Relaxed structures from a DFT study of an O vacancy holding one H in amorphous In-Ga-Zn oxide (In:Ga:Zn = 4:1:1)

They can include metastable forms and reference structures, such as a clean host or a free molecule. Learned potentials proposed many of the starting structures, and made any amorphous part.

A periodic cell (Ga12HIn48O101Zn12, charge +1), relaxed in r2SCAN:
174
Lattice="13.0452 0 0 0 13.0452 0 0 0 13.0452" pbc="T T T"
O 3.263 8.418 0.157
O 9.58 2.471 0.312
O 9.883 5.443 0.333
In 12.505 11.507 0.346
O 5.385 6.009 0.427
Ga 2.525 12.693 0.397
O 7.662 8.024 0.524
O 6.995 3.453 0.61
O 12.384 4.317 0.569
O 0.348 6.897 0.618
O 0.85 9.782 0.552
O 6.065 9.965 0.732
O 8.55 11.165 0.742
In 6.591 12.129 0.717
O 2.532 1.455 0.868
O 10.941 8.261 1.054
Zn 10.614 1.006 1.24
In 4.117 10.119 1.259
O 12.602 1.658 1.442
In 4.386 4.369 1.413
O 2.318 4.596 1.416
In 11.489 6.213 1.544
In 8.773 4.129 1.583
O 4.636 12.189 1.647
O 7.484 0.795 1.681
Zn 6.529 6.834 1.815
In 1.672 7.994 1.844
In 7.976 9.602 1.987
O 1.839 12.183 2.103
Ga 12.377 3.376 2.22
O 11.945 11.152 2.362
Ga 6.448 2.082 2.535
O 4.729 2.683 2.596
O 10.607 3.682 2.648
In 1.367 1.114 2.686
O 7.957 5.735 2.7
Zn 0.926 10.639 2.659
O 2.965 9.482 2.826
O 12.88 5.292 2.995
In 11.345 9.096 2.975
O 10.084 0.703 3.078
Ga 1.657 4.875 3.138
O 5.313 5.443 3.133
O 6.861 8.245 3.228
O 7.017 11.205 3.208
O 7.721 3.238 3.347
O 2.392 6.662 3.276
O 0.756 2.996 3.439
O 10.778 6.948 3.43
O 0.379 8.915 3.394
O 9.336 9.277 3.588
In 4.495 12.72 3.575
In 8.197 12.9 3.679
O 6.143 0.851 4.03
Ga 6.771 4.734 4.121
In 8.746 7.121 4.077
In 11.367 12.322 4.087
O 0.069 0.362 4.248
O 2.979 0.888 4.339
In 9.73 2.809 4.31
In 4.014 6.222 4.528
In 6.2 9.713 4.543
Zn 3.913 2.779 4.587
O 2.771 4.412 4.579
Ga 3.256 9.423 4.63
In 11.91 5.757 4.794
O 4.388 10.949 4.762
O 11.583 10.261 5.002
H 1.462 11.099 4.995
O 4.627 8.196 5.124
Zn 13.014 2.38 5.208
O 9.536 12.035 5.174
O 8.432 1.422 5.279
O 10.171 4.697 5.304
O 7.214 6.095 5.309
O 5.752 3.568 5.363
In 1.572 12.787 5.622
O 11.149 2.104 5.675
In 0.201 9.248 5.744
In 9.564 9.97 5.674
In 6.528 1.619 6.022
O 0.03 4.37 6.05
O 12.3 7.426 5.968
O 2.209 8.909 6.001
O 9.222 7.826 6.05
O 7.466 10.065 6.122
O 6.016 12.651 6.548
O 0.918 1.42 6.67
O 3.488 2.848 6.714
In 2.024 4.41 6.712
O 3.84 5.781 6.699
Zn 4.397 11.71 6.702
In 9.763 0.81 6.804
In 10.989 3.851 7.091
In 7.582 6.955 7.16
O 11.592 12.885 7.214
In 3.881 7.863 7.277
Ga 7.251 11.488 7.259
In 5.199 4.148 7.447
In 10.852 7.582 7.431
O 2.749 12.435 7.432
O 4.324 9.975 7.558
Zn 2.696 1.499 7.833
O 9.392 2.67 7.81
O 0.124 10.208 7.798
O 6.552 2.519 7.887
O 10.177 9.631 7.889
O 8.518 12.628 7.927
Ga 12.728 1.071 8.127
O 10.293 5.642 8.053
O 5.778 7.673 8.261
O 6.96 5.253 8.388
O 12.16 2.796 8.465
In 2.462 10.389 8.49
In 11.364 11.333 8.592
O 2.409 8.129 8.754
O 1.866 4.687 8.867
O 12.375 7.389 8.914
O 7.162 10.497 8.893
O 8.332 7.705 9.009
O 1.338 1.452 9.23
In 8.389 3.828 9.154
O 4.344 2.998 9.271
Zn 5.449 9.502 9.252
Zn 0.085 9.135 9.411
Ga 8.765 9.48 9.391
Ga 5.856 1.983 9.532
O 5.889 0.177 9.621
In 1.279 6.601 9.722
Ga 6.607 6.76 9.811
O 12.215 12.955 9.75
In 0.37 3.307 10.009
In 11.087 5.955 9.967
O 9.677 11.137 9.978
In 7.831 12.386 9.963
O 3.926 10.366 10.21
O 1.274 10.883 10.172
O 9.957 4.264 10.496
O 5.096 5.688 10.521
In 1.254 12.914 10.539
In 3.39 4.211 10.62
O 7.061 2.935 10.668
O 12.895 5.234 10.812
O 0.826 8.311 11.024
O 5.841 8.298 11.009
Zn 10.954 0.692 11.139
In 4.758 12.129 11.081
O 8.927 0.609 11.17
O 7.698 5.988 11.172
O 8.582 9.215 11.348
O 3.19 0.431 11.391
O 2.56 6.029 11.433
O 10.839 7.375 11.395
O 12.156 2.226 11.485
O 6.675 11.27 11.588
O 1.687 3.293 11.682
In 2.217 9.725 11.732
O 11.684 10.298 11.88
In 6.35 4.598 11.971
In 4.34 7.092 11.987
Ga 6.872 9.384 12.149
In 9.744 10.982 12.114
In 10.858 3.718 12.254
In 9.044 7.164 12.317
O 4.466 3.596 12.407
O 5.822 0.702 12.502
In 7.736 1.737 12.503
In 12.327 8.417 12.49
Zn 4.098 1.731 12.643
O 0.813 12.854 12.571
In 1.122 5.114 12.747
O 3.337 11.208 12.704
Zn 0.654 1.902 12.82
O 10.874 12.733 12.87

A periodic cell (Ga12HIn48O101Zn12, charge +1), relaxed in HSE06:
174
Lattice="13.0452 0 0 0 13.0452 0 0 0 13.0452" pbc="T T T"
O 3.265 8.43 0.137
O 9.582 2.474 0.305
In 12.484 11.498 0.347
O 9.89 5.444 0.355
O 5.385 6.01 0.439
Ga 2.493 12.694 0.374
O 7.693 8.027 0.524
O 0.847 9.784 0.54
O 7.029 3.471 0.58
O 12.387 4.319 0.574
O 0.365 6.893 0.614
O 6.069 9.955 0.727
O 8.537 11.141 0.718
In 6.604 12.126 0.722
O 2.513 1.445 0.87
O 10.991 8.246 1.072
Zn 10.603 1.006 1.242
In 4.125 10.121 1.243
O 12.597 1.662 1.441
In 4.39 4.378 1.417
O 2.325 4.59 1.416
In 11.502 6.215 1.546
In 8.776 4.128 1.59
O 7.485 0.789 1.697
O 4.669 12.162 1.663
Zn 6.551 6.838 1.814
In 1.668 8.003 1.839
In 7.988 9.598 1.988
O 1.839 12.19 2.093
Ga 12.368 3.374 2.224
O 11.947 11.141 2.359
Ga 6.456 2.066 2.561
O 4.749 2.691 2.58
Zn 0.921 10.643 2.649
In 1.341 1.104 2.681
O 10.595 3.645 2.655
O 7.957 5.727 2.711
O 2.977 9.476 2.802
O 12.874 5.278 3.003
In 11.36 9.081 2.98
O 10.081 0.673 3.079
Ga 1.652 4.874 3.129
O 5.301 5.443 3.15
O 6.878 8.251 3.234
O 7.057 11.189 3.212
O 2.388 6.659 3.252
O 0.741 2.979 3.441
O 7.717 3.24 3.354
O 10.779 6.928 3.433
O 0.384 8.915 3.384
O 9.354 9.255 3.577
In 4.476 12.724 3.563
In 8.207 12.888 3.686
O 6.133 0.833 4.038
Ga 6.761 4.735 4.124
In 8.754 7.112 4.081
In 11.357 12.302 4.078
O 0.057 0.336 4.242
O 2.97 0.878 4.333
In 9.729 2.811 4.327
In 3.99 6.232 4.516
In 6.209 9.716 4.532
Zn 3.901 2.793 4.585
O 2.757 4.423 4.574
Ga 3.258 9.419 4.606
O 4.397 10.943 4.735
In 11.916 5.755 4.8
O 11.585 10.246 5
H 1.483 11.085 4.983
O 4.622 8.196 5.108
Zn 13.006 2.376 5.224
O 9.54 12.014 5.165
O 8.431 1.416 5.284
O 10.199 4.685 5.316
O 7.24 6.077 5.316
O 5.737 3.554 5.363
In 1.562 12.77 5.601
O 11.136 2.112 5.692
In 9.562 9.957 5.657
In 0.195 9.242 5.756
In 6.525 1.606 6.015
O 12.28 7.432 5.964
O 2.198 8.887 5.956
O 0.045 4.377 6.056
O 9.208 7.825 6.056
O 7.468 10.084 6.105
O 6.011 12.652 6.562
O 0.888 1.367 6.674
O 3.452 2.865 6.73
In 2.025 4.438 6.721
O 3.831 5.792 6.685
Zn 4.398 11.694 6.67
In 9.745 0.842 6.832
In 10.992 3.856 7.105
In 7.56 6.954 7.159
In 3.857 7.871 7.264
Ga 7.26 11.497 7.251
O 11.541 12.903 7.252
In 5.191 4.138 7.441
In 10.845 7.578 7.431
O 2.75 12.421 7.405
O 4.311 9.966 7.544
Zn 2.651 1.476 7.795
O 9.389 2.701 7.837
O 0.09 10.223 7.791
O 6.53 2.512 7.858
O 10.169 9.617 7.896
O 8.502 12.651 7.932
Ga 12.708 1.065 8.147
O 10.31 5.648 8.072
O 5.749 7.665 8.253
O 6.958 5.253 8.388
O 12.177 2.805 8.465
In 2.512 10.423 8.526
In 11.353 11.327 8.585
O 2.378 8.15 8.733
O 1.87 4.706 8.871
O 12.389 7.365 8.901
O 7.166 10.51 8.883
O 8.288 7.716 8.998
O 1.332 1.447 9.237
In 8.41 3.877 9.177
Zn 5.459 9.501 9.244
O 4.39 3.065 9.282
Zn 0.141 9.1 9.352
Ga 8.757 9.484 9.383
Ga 5.879 2.012 9.522
O 5.897 0.211 9.656
In 1.296 6.6 9.737
Ga 6.6 6.771 9.812
O 12.22 12.943 9.754
In 0.378 3.313 10.011
In 11.122 5.961 9.974
O 9.674 11.142 9.973
In 7.825 12.394 9.963
O 3.957 10.4 10.203
O 1.307 10.896 10.17
O 9.975 4.295 10.516
O 5.101 5.704 10.547
In 1.246 12.916 10.542
In 3.399 4.223 10.635
O 7.082 2.955 10.658
O 12.917 5.238 10.811
O 0.826 8.323 11.017
O 5.843 8.301 11.018
Zn 10.955 0.691 11.148
In 4.766 12.148 11.092
O 8.912 0.607 11.175
O 7.693 5.989 11.171
O 8.582 9.216 11.335
O 3.181 0.418 11.419
O 2.571 6.033 11.441
O 10.838 7.359 11.408
O 12.152 2.243 11.481
O 6.671 11.277 11.586
O 1.692 3.307 11.674
In 2.196 9.735 11.752
O 11.659 10.282 11.916
In 6.35 4.603 11.969
In 4.351 7.097 12.002
Ga 6.882 9.395 12.145
In 9.736 10.979 12.102
In 10.858 3.722 12.266
In 9.04 7.146 12.307
O 4.474 3.599 12.416
O 5.835 0.704 12.526
In 7.736 1.746 12.497
In 12.328 8.409 12.482
O 0.787 12.844 12.561
Zn 4.103 1.73 12.67
O 3.328 11.208 12.711
Zn 0.644 1.908 12.82
In 1.13 5.114 12.751
O 10.863 12.723 12.87

A periodic cell (Ga12HIn48O101Zn12, net moment 1 μB), relaxed in r2SCAN:
174
Lattice="13.0452 0 0 0 13.0452 0 0 0 13.0452" pbc="T T T"
O 3.285 8.412 0.086
O 9.64 2.425 0.334
O 9.95 5.446 0.314
Ga 2.518 12.702 0.269
O 5.409 6.005 0.411
O 0.835 9.671 0.415
O 7.713 7.995 0.512
In 12.653 11.458 0.465
O 7.054 3.459 0.557
O 12.441 4.253 0.665
O 0.36 6.841 0.701
O 8.587 11.155 0.719
In 6.613 12.122 0.712
O 6.125 9.952 0.759
O 2.547 1.427 0.866
O 10.947 8.219 1.087
Zn 10.661 0.927 1.244
In 4.156 10.124 1.203
In 4.393 4.398 1.409
O 2.309 4.472 1.406
O 12.622 1.596 1.481
In 8.817 4.117 1.545
In 11.52 6.139 1.628
O 4.634 12.194 1.629
O 7.525 0.788 1.674
Zn 6.579 6.828 1.792
In 1.676 8.147 1.813
O 1.633 12.11 1.845
In 8.051 9.584 1.967
Ga 12.399 3.301 2.305
O 11.89 11.145 2.413
Ga 6.496 2.084 2.528
O 4.788 2.709 2.566
In 1.395 1.016 2.7
O 10.626 3.704 2.658
O 8.024 5.731 2.674
O 3.257 9.251 2.757
In 11.408 9.096 2.998
O 10.158 0.694 3.114
Ga 1.667 4.926 3.086
O 12.886 5.203 3.118
O 5.352 5.496 3.134
O 2.397 6.661 3.098
O 6.986 8.201 3.221
Zn 0.858 10.962 3.15
O 7.088 11.198 3.159
O 7.772 3.243 3.309
O 0.436 9.023 3.372
O 0.72 2.831 3.535
O 10.861 6.953 3.471
O 9.396 9.272 3.594
In 4.562 12.724 3.562
In 8.244 12.894 3.656
O 6.197 0.848 4.018
Ga 6.836 4.766 4.072
In 8.821 7.122 4.081
In 11.386 12.311 4.209
O 0.358 12.809 4.225
O 3.033 0.927 4.265
In 9.766 2.829 4.312
In 3.974 6.39 4.41
H 2.029 10.823 4.448
Zn 3.917 2.848 4.503
O 2.772 4.469 4.517
In 6.255 9.674 4.493
Ga 3.267 9.524 4.566
O 4.528 10.962 4.714
In 11.969 5.872 4.929
O 4.737 8.262 5.08
O 11.627 10.263 5.101
O 9.521 12.033 5.193
O 8.434 1.452 5.26
Zn 0.045 2.556 5.348
O 5.795 3.563 5.265
O 7.435 5.994 5.345
O 10.242 4.715 5.358
O 11.204 2.098 5.649
In 0.429 9.397 5.678
In 9.546 9.937 5.659
O 2.309 8.527 5.765
In 1.794 12.797 5.79
In 6.517 1.608 6.014
O 12.505 7.58 5.967
O 0.069 4.452 6.122
O 9.569 7.749 6.059
O 7.471 10.094 6.083
O 3.884 5.848 6.578
Zn 4.35 11.712 6.609
O 5.994 12.668 6.614
O 0.939 1.427 6.665
O 3.526 3.051 6.74
In 2.07 4.617 6.686
In 9.725 0.795 6.773
O 1.299 11.068 6.883
In 10.914 3.813 7.136
O 11.562 12.894 7.138
In 5.311 4.311 7.226
In 8.28 6.513 7.206
In 3.919 7.908 7.178
Ga 7.235 11.463 7.271
In 11.275 8.091 7.545
O 4.188 10.082 7.534
O 9.322 2.578 7.816
O 9.829 9.734 7.84
O 6.385 2.553 7.853
O 8.555 12.564 7.948
Ga 12.719 1.051 8.078
Zn 2.789 2.066 8.173
O 9.802 5.361 8.175
O 6.91 5.243 8.337
O 12.419 9.742 8.325
O 5.553 7.723 8.423
O 12.142 2.783 8.456
In 2.286 10.137 8.502
In 11.081 11.408 8.503
O 2.364 8.033 8.637
O 12.305 6.712 8.673
O 1.858 4.667 8.891
O 7.062 10.512 8.913
O 8.207 7.679 8.987
O 1.315 1.451 9.196
In 8.396 3.821 9.182
Zn 5.354 9.477 9.261
Ga 8.619 9.451 9.37
Ga 5.803 1.961 9.516
O 4.139 2.71 9.48
O 5.883 0.151 9.621
In 1.143 6.653 9.671
Ga 6.558 6.771 9.704
O 12.173 12.947 9.683
In 10.951 5.838 9.95
In 0.322 3.328 10.029
O 9.611 11.123 10.033
In 7.804 12.375 9.999
Zn 12.666 9.768 10.188
O 3.846 10.311 10.198
O 1.269 10.909 10.191
O 5.078 5.624 10.499
In 1.213 12.939 10.507
O 7.028 2.907 10.624
O 9.942 4.132 10.59
In 3.365 4.242 10.628
O 12.775 5.165 10.95
O 0.724 8.309 10.965
O 7.693 5.954 11.083
O 5.836 8.275 11.072
In 4.733 12.083 11.058
O 8.952 0.572 11.202
Zn 10.985 0.649 11.169
O 10.819 7.412 11.272
O 8.563 9.192 11.332
O 3.177 0.399 11.411
O 2.502 6.061 11.406
O 12.191 2.171 11.503
O 6.639 11.255 11.603
O 1.683 3.28 11.673
In 2.245 9.648 11.702
In 6.353 4.589 11.938
O 11.746 10.23 11.854
In 4.338 7.059 11.953
In 9.794 10.953 12.122
In 9.039 7.128 12.249
Ga 6.874 9.357 12.165
In 10.955 3.692 12.306
O 4.465 3.608 12.42
O 5.851 0.709 12.503
In 7.773 1.737 12.493
O 0.777 12.868 12.496
Zn 4.128 1.736 12.637
In 12.324 8.277 12.551
O 3.347 11.182 12.662
In 1.125 5.096 12.755
Zn 0.685 1.897 12.854
O 10.969 12.634 12.888

A periodic cell (Ga12HIn48O101Zn12, net moment 1 μB), relaxed in HSE06:
174
Lattice="13.0452 0 0 0 13.0452 0 0 0 13.0452" pbc="T T T"
O 3.297 8.424 0.069
Ga 2.486 12.705 0.247
O 9.64 2.422 0.335
O 9.949 5.443 0.341
O 5.414 6.002 0.417
O 0.84 9.677 0.404
O 7.093 3.479 0.52
O 7.743 7.996 0.511
In 12.645 11.453 0.455
O 12.439 4.269 0.665
O 0.379 6.842 0.698
O 8.575 11.127 0.691
In 6.623 12.12 0.715
O 6.137 9.944 0.756
O 2.542 1.414 0.867
O 10.998 8.203 1.107
Zn 10.661 0.927 1.246
In 4.176 10.125 1.187
In 4.402 4.402 1.407
O 2.323 4.496 1.404
O 12.62 1.611 1.467
In 8.822 4.111 1.557
In 11.533 6.144 1.629
O 7.522 0.777 1.7
O 4.673 12.166 1.655
Zn 6.602 6.827 1.789
In 1.685 8.158 1.795
O 1.599 12.126 1.822
In 8.061 9.58 1.967
Ga 12.401 3.306 2.308
O 11.884 11.121 2.394
Ga 6.502 2.061 2.567
O 4.811 2.718 2.552
In 1.373 1.011 2.696
O 10.622 3.67 2.668
O 8.028 5.721 2.685
O 3.24 9.288 2.73
In 11.416 9.082 3.002
O 10.158 0.662 3.116
Ga 1.677 4.963 3.073
O 12.895 5.202 3.12
O 5.353 5.495 3.143
O 2.416 6.685 3.085
Zn 0.865 10.956 3.125
O 7.005 8.204 3.223
O 7.134 11.178 3.17
O 7.776 3.238 3.313
O 0.44 9.017 3.357
O 0.688 2.801 3.545
O 10.866 6.931 3.478
O 9.409 9.252 3.586
In 4.537 12.722 3.566
In 8.253 12.881 3.666
O 6.18 0.828 4.035
Ga 6.841 4.768 4.069
In 8.832 7.116 4.083
O 3.015 0.918 4.247
In 11.378 12.272 4.179
O 0.336 12.791 4.214
In 9.769 2.822 4.324
In 3.977 6.396 4.401
H 2.037 10.831 4.448
Zn 3.907 2.858 4.476
O 2.77 4.481 4.499
Ga 3.289 9.513 4.542
In 6.274 9.674 4.489
O 4.542 10.953 4.698
In 11.978 5.863 4.938
O 4.752 8.263 5.058
O 11.629 10.236 5.087
O 9.536 12.02 5.189
O 8.427 1.443 5.264
O 5.796 3.55 5.254
O 7.469 5.977 5.347
Zn 0.036 2.561 5.372
O 10.27 4.701 5.373
In 0.45 9.37 5.625
In 9.546 9.931 5.65
O 11.18 2.107 5.678
O 2.326 8.503 5.721
In 1.75 12.774 5.783
In 6.509 1.591 6.015
O 12.505 7.581 5.967
O 0.103 4.466 6.116
O 9.572 7.751 6.062
O 7.479 10.108 6.072
O 3.892 5.857 6.554
Zn 4.349 11.694 6.595
O 5.988 12.661 6.631
O 0.91 1.387 6.672
In 2.083 4.636 6.688
In 9.706 0.807 6.789
O 3.514 3.082 6.76
O 1.298 11.016 6.848
In 10.886 3.8 7.154
In 5.321 4.316 7.192
In 8.302 6.502 7.206
In 3.903 7.911 7.167
O 11.52 12.915 7.183
Ga 7.238 11.463 7.273
In 11.294 8.136 7.537
O 4.161 10.072 7.535
O 6.328 2.542 7.828
O 9.296 2.588 7.843
O 9.814 9.739 7.838
O 8.542 12.573 7.955
Ga 12.702 1.061 8.094
Zn 2.797 2.09 8.204
O 9.807 5.36 8.194
O 6.91 5.237 8.319
O 5.495 7.712 8.447
O 12.377 9.782 8.362
O 12.147 2.804 8.456
In 2.269 10.13 8.491
In 11.051 11.422 8.519
O 2.329 8.036 8.601
O 12.295 6.776 8.696
O 1.866 4.685 8.892
O 7.052 10.516 8.91
O 8.165 7.683 8.959
O 1.306 1.464 9.206
In 8.413 3.855 9.214
Zn 5.339 9.472 9.265
Ga 8.598 9.448 9.357
Ga 5.804 1.974 9.511
O 4.131 2.696 9.528
O 5.887 0.166 9.652
In 1.147 6.66 9.673
Ga 6.542 6.767 9.692
O 12.177 12.954 9.694
In 0.322 3.341 10.033
In 10.98 5.854 9.955
O 9.594 11.135 10.039
In 7.795 12.381 10.007
Zn 12.683 9.775 10.209
O 3.842 10.32 10.206
O 1.287 10.919 10.18
O 5.08 5.62 10.514
In 1.212 12.941 10.494
O 7.033 2.922 10.606
In 3.367 4.248 10.641
O 9.963 4.171 10.609
O 12.813 5.192 10.922
O 0.743 8.317 10.975
O 7.687 5.95 11.071
O 5.838 8.269 11.087
In 4.73 12.082 11.06
O 8.934 0.585 11.201
Zn 10.984 0.656 11.18
O 10.82 7.384 11.314
O 8.561 9.185 11.311
O 3.173 0.382 11.416
O 2.519 6.062 11.413
O 12.177 2.201 11.5
O 6.627 11.257 11.602
O 1.675 3.297 11.673
In 2.256 9.661 11.703
In 6.351 4.59 11.933
O 11.736 10.216 11.871
In 4.349 7.056 11.964
In 9.794 10.942 12.114
In 9.027 7.104 12.24
Ga 6.884 9.362 12.16
In 10.942 3.695 12.328
O 4.471 3.607 12.43
O 5.869 0.711 12.527
In 7.77 1.745 12.491
O 0.757 12.866 12.472
Zn 4.135 1.729 12.649
In 12.338 8.273 12.554
O 3.345 11.19 12.677
Zn 0.675 1.903 12.846
In 1.131 5.103 12.751
O 10.962 12.621 12.886

A periodic cell (Ga12HIn48O101Zn12, charge -1), relaxed in r2SCAN:
174
Lattice="13.0452 0 0 0 13.0452 0 0 0 13.0452" pbc="T T T"
O 3.293 8.42 0.07
O 9.66 2.427 0.334
O 9.96 5.455 0.315
Ga 2.513 12.704 0.27
O 5.407 6.013 0.405
O 0.847 9.672 0.411
O 7.081 3.472 0.528
O 7.713 7.994 0.51
In 12.667 11.466 0.494
O 12.444 4.249 0.677
O 0.363 6.838 0.696
O 8.591 11.155 0.717
In 6.614 12.126 0.733
O 6.128 9.956 0.754
O 2.543 1.425 0.866
O 10.957 8.226 1.097
In 4.161 10.131 1.213
Zn 10.667 0.925 1.257
O 2.298 4.44 1.401
In 4.385 4.421 1.405
O 12.63 1.586 1.49
In 8.825 4.122 1.541
In 11.527 6.145 1.635
O 7.549 0.797 1.669
O 4.64 12.192 1.655
Zn 6.568 6.838 1.795
In 1.688 8.155 1.803
O 1.61 12.106 1.837
In 8.056 9.581 1.961
Ga 12.393 3.291 2.307
O 11.904 11.162 2.441
Ga 6.505 2.076 2.53
O 4.816 2.734 2.53
In 1.406 1.012 2.73
O 10.625 3.708 2.666
O 8.014 5.734 2.666
O 3.306 9.201 2.757
O 2.415 6.639 3.038
In 11.409 9.11 3.008
O 10.184 0.694 3.132
Ga 1.662 4.918 3.079
O 12.885 5.216 3.123
O 5.337 5.516 3.14
O 7.118 11.202 3.147
O 6.986 8.209 3.217
Zn 0.876 10.975 3.19
O 7.775 3.247 3.303
O 0.439 9.013 3.36
O 0.7 2.836 3.542
O 10.854 6.952 3.476
O 9.393 9.266 3.59
In 4.538 12.731 3.596
In 8.267 12.892 3.659
O 6.202 0.842 4.002
Ga 6.82 4.768 4.062
In 8.813 7.123 4.078
O 3.048 1.016 4.189
In 9.758 2.827 4.315
In 11.434 12.321 4.263
O 0.427 12.781 4.291
In 3.944 6.423 4.413
H 2.055 10.757 4.435
Zn 3.908 2.861 4.475
O 2.761 4.485 4.519
In 6.26 9.693 4.492
Ga 3.287 9.532 4.568
O 4.55 10.961 4.713
In 11.958 5.864 4.933
O 4.772 8.262 5.089
O 11.623 10.232 5.091
O 5.787 3.556 5.25
O 9.541 12.036 5.2
O 8.424 1.451 5.259
O 7.438 5.984 5.339
Zn 0.038 2.548 5.351
O 10.233 4.709 5.364
In 0.451 9.346 5.648
O 11.191 2.094 5.654
O 2.333 8.427 5.696
In 9.551 9.935 5.655
In 1.89 12.805 5.922
In 6.498 1.59 6.006
O 12.502 7.558 5.985
O 0.056 4.448 6.135
O 9.572 7.74 6.059
O 7.486 10.085 6.08
O 3.88 5.85 6.584
Zn 4.243 11.854 6.647
O 6.004 12.651 6.596
O 0.895 1.438 6.678
O 3.517 3.058 6.739
In 2.064 4.608 6.698
In 9.707 0.793 6.778
O 1.207 10.956 6.85
In 10.914 3.809 7.14
O 11.544 12.895 7.143
In 5.3 4.31 7.21
In 8.279 6.508 7.202
In 3.925 7.924 7.165
Ga 7.222 11.452 7.265
O 4.19 10.109 7.503
In 11.271 8.092 7.558
O 6.374 2.553 7.84
O 9.311 2.581 7.816
O 9.809 9.735 7.833
O 8.551 12.553 7.951
Ga 12.7 1.057 8.086
Zn 2.822 1.947 8.113
O 9.801 5.36 8.178
O 6.905 5.244 8.328
O 5.552 7.731 8.421
O 12.366 9.724 8.389
O 12.113 2.783 8.484
In 2.282 10.159 8.464
In 11.071 11.404 8.502
O 2.365 8.051 8.627
O 12.307 6.701 8.681
O 1.842 4.692 8.901
O 7.059 10.511 8.914
O 8.208 7.676 8.984
O 1.314 1.459 9.195
In 8.389 3.825 9.18
Zn 5.338 9.499 9.225
Ga 8.614 9.45 9.366
Ga 5.793 1.964 9.504
O 4.119 2.686 9.465
O 5.889 0.155 9.624
In 1.151 6.672 9.661
Ga 6.553 6.781 9.698
O 12.17 12.945 9.685
In 0.333 3.325 10.026
In 10.948 5.834 9.955
O 9.61 11.121 10.039
In 7.807 12.376 9.997
Zn 12.668 9.789 10.225
O 3.852 10.325 10.193
O 1.279 10.915 10.18
O 5.072 5.621 10.488
In 1.224 12.945 10.499
O 7.02 2.906 10.612
O 9.918 4.14 10.604
In 3.361 4.23 10.611
O 12.743 5.135 10.977
O 0.732 8.311 10.972
O 7.685 5.961 11.078
O 5.834 8.275 11.068
In 4.739 12.091 11.06
O 8.959 0.571 11.203
Zn 10.997 0.646 11.181
O 10.821 7.414 11.277
O 8.56 9.19 11.329
O 3.183 0.403 11.418
O 2.499 6.055 11.4
O 12.201 2.166 11.51
O 6.645 11.262 11.604
O 1.687 3.28 11.672
In 2.26 9.657 11.688
In 6.35 4.589 11.928
In 4.334 7.059 11.941
O 11.749 10.237 11.886
In 9.798 10.96 12.126
In 9.035 7.128 12.245
Ga 6.869 9.364 12.157
In 10.972 3.699 12.298
O 4.464 3.613 12.413
O 5.856 0.712 12.518
In 7.785 1.738 12.493
O 0.778 12.863 12.486
In 12.33 8.278 12.557
Zn 4.133 1.741 12.658
O 3.354 11.187 12.67
In 1.124 5.09 12.753
Zn 0.693 1.892 12.863
O 10.975 12.636 12.9
